Relaxed surfaces of Pd6YHf (Fm-3m)

Miller indices refer to the conventional cell with roughly a = 8.1 Å. A slab's termination, or an adsorbate's site, needn't be the most stable one. Unless it was free, the lattice is the bulk crystal's, which may come from another functional.

A (111) slab (3 Hf, 18 Pd and 3 Y atoms), relaxed in r2SCAN with the first 8 atoms held:
24
Lattice="5.7006 0 0 -2.8503 4.9369 0 0 0 26.9364" pbc="T T F"
Pd 1.425 0.823 12.305
Pd 4.275 0.823 12.305
Y 0 3.291 12.305
Pd 2.85 3.291 12.305
Hf 0 0 14.632
Pd 2.85 0 14.632
Pd -1.425 2.468 14.632
Pd 1.425 2.468 14.632
Y 0 0 7.558
Pd 2.85 0.019 7.736
Pd 1.442 2.459 7.736
Pd 4.259 2.459 7.736
Pd 0 1.627 9.977
Hf 2.85 1.646 9.954
Pd -1.441 4.123 9.977
Pd 1.441 4.123 9.977
Pd 0 1.646 16.957
Y 2.85 1.646 17.024
Pd -1.425 4.114 16.957
Pd 1.425 4.114 16.957
Hf 0 3.291 19.108
Pd 1.412 0.815 19.303
Pd 4.288 0.815 19.303
Pd 2.85 3.306 19.303

A (110) slab (4 Hf, 24 Pd and 4 Y atoms), relaxed in r2SCAN:
32
Lattice="5.7006 0 0 0 8.0619 0 0 0 26.7013" pbc="T T F"
Pd 1.414 2.154 7.818
Pd 4.286 2.154 7.818
Y 0 8.025 8.967
Pd 2.85 4.107 9.102
Pd 2.85 0 9.17
Hf 0 3.928 9.274
Pd 1.405 6.04 10.436
Pd 4.295 6.04 10.436
Pd 1.417 1.972 10.528
Pd 4.284 1.972 10.528
Y 2.85 4.038 11.915
Pd 0 8.023 11.89
Hf 2.85 8.013 11.912
Pd 0 4.029 11.957
Pd 1.427 2.001 13.343
Pd 4.273 2.001 13.343
Pd 1.423 6.032 13.358
Pd 4.278 6.032 13.358
Pd 2.85 8.06 14.744
Y 0 0.007 14.787
Hf 0 3.982 14.79
Pd 2.85 3.992 14.811
Pd 1.434 6.003 16.174
Pd 4.267 6.003 16.174
Pd 1.445 2.009 16.265
Pd 4.256 2.009 16.265
Hf 2.85 7.959 17.428
Pd 0 4.03 17.531
Pd 0 0.076 17.6
Y 2.85 3.994 17.734
Pd 1.436 6.185 18.884
Pd 4.265 6.185 18.884

A (331) slab (6 Hf, 36 Pd and 6 Y atoms), relaxed in r2SCAN with the first 24 atoms held:
48
Lattice="5.7006 0 0 2.8503 12.4243 0 0 0 27.322" pbc="T T F"
Y 2.85 5.885 11.349
Pd 5.701 5.885 11.349
Pd 4.275 12.097 11.349
Pd 7.126 12.097 11.349
Hf 2.85 1.962 12.274
Pd 5.701 1.962 12.274
Pd 4.275 8.174 12.274
Pd 7.126 8.174 12.274
Pd 1.425 4.25 13.199
Pd 4.275 4.25 13.199
Pd 2.85 10.463 13.199
Y 5.701 10.463 13.199
Pd 1.425 0.327 14.123
Pd 4.275 0.327 14.123
Pd 2.85 6.539 14.123
Hf 5.701 6.539 14.123
Pd 2.85 2.616 15.048
Y 5.701 2.616 15.048
Pd 4.275 8.828 15.048
Pd 7.126 8.828 15.048
Pd 1.425 4.904 15.973
Pd 4.275 4.904 15.973
Hf 2.85 11.116 15.973
Pd 5.701 11.116 15.973
Pd 1.414 3.151 7.798
Pd 4.287 3.151 7.798
Pd 2.85 5.348 8.611
Hf 5.701 5.22 8.787
Y 5.701 1.248 9.432
Pd 4.284 7.579 9.523
Pd 7.117 7.579 9.523
Pd 2.85 1.341 9.612
Pd 5.701 9.848 10.422
Pd 1.411 3.573 10.456
Pd 4.29 3.573 10.456
Hf 2.85 9.763 10.603
Pd 5.701 7.179 16.782
Pd 1.436 0.954 16.879
Pd 4.265 0.954 16.879
Y 2.85 7.158 16.98
Hf 2.85 3.153 17.654
Pd 4.255 9.534 17.74
Pd 7.146 9.534 17.74
Pd 5.701 3.365 17.769
Pd 2.85 11.781 18.656
Y 5.701 11.764 18.823
Pd 1.438 1.749 19.466
Pd 4.262 1.749 19.466

A (100) slab (3 Hf, 18 Pd and 3 Y atoms), relaxed in r2SCAN with the first 8 atoms held:
24
Lattice="5.7006 0 0 0 5.7006 0 0 0 25.3774" pbc="T T F"
Pd 1.425 1.425 11.681
Pd 4.275 1.425 11.681
Pd 1.425 4.275 11.681
Pd 4.275 4.275 11.681
Hf 0 0 13.696
Pd 2.85 0 13.696
Pd 0 2.85 13.696
Y 2.85 2.85 13.696
Pd 1.462 1.462 7.712
Pd 4.239 1.462 7.712
Pd 1.462 4.239 7.712
Pd 4.239 4.239 7.712
Y 0 0 9.622
Hf 2.85 2.85 9.604
Pd 2.85 0 9.658
Pd 0 2.85 9.658
Pd 1.405 1.405 15.743
Pd 4.295 1.405 15.743
Pd 1.405 4.295 15.743
Pd 4.295 4.295 15.743
Hf 2.85 2.85 17.52
Pd 2.85 0 17.662
Pd 0 2.85 17.662
Y 0 0 17.917
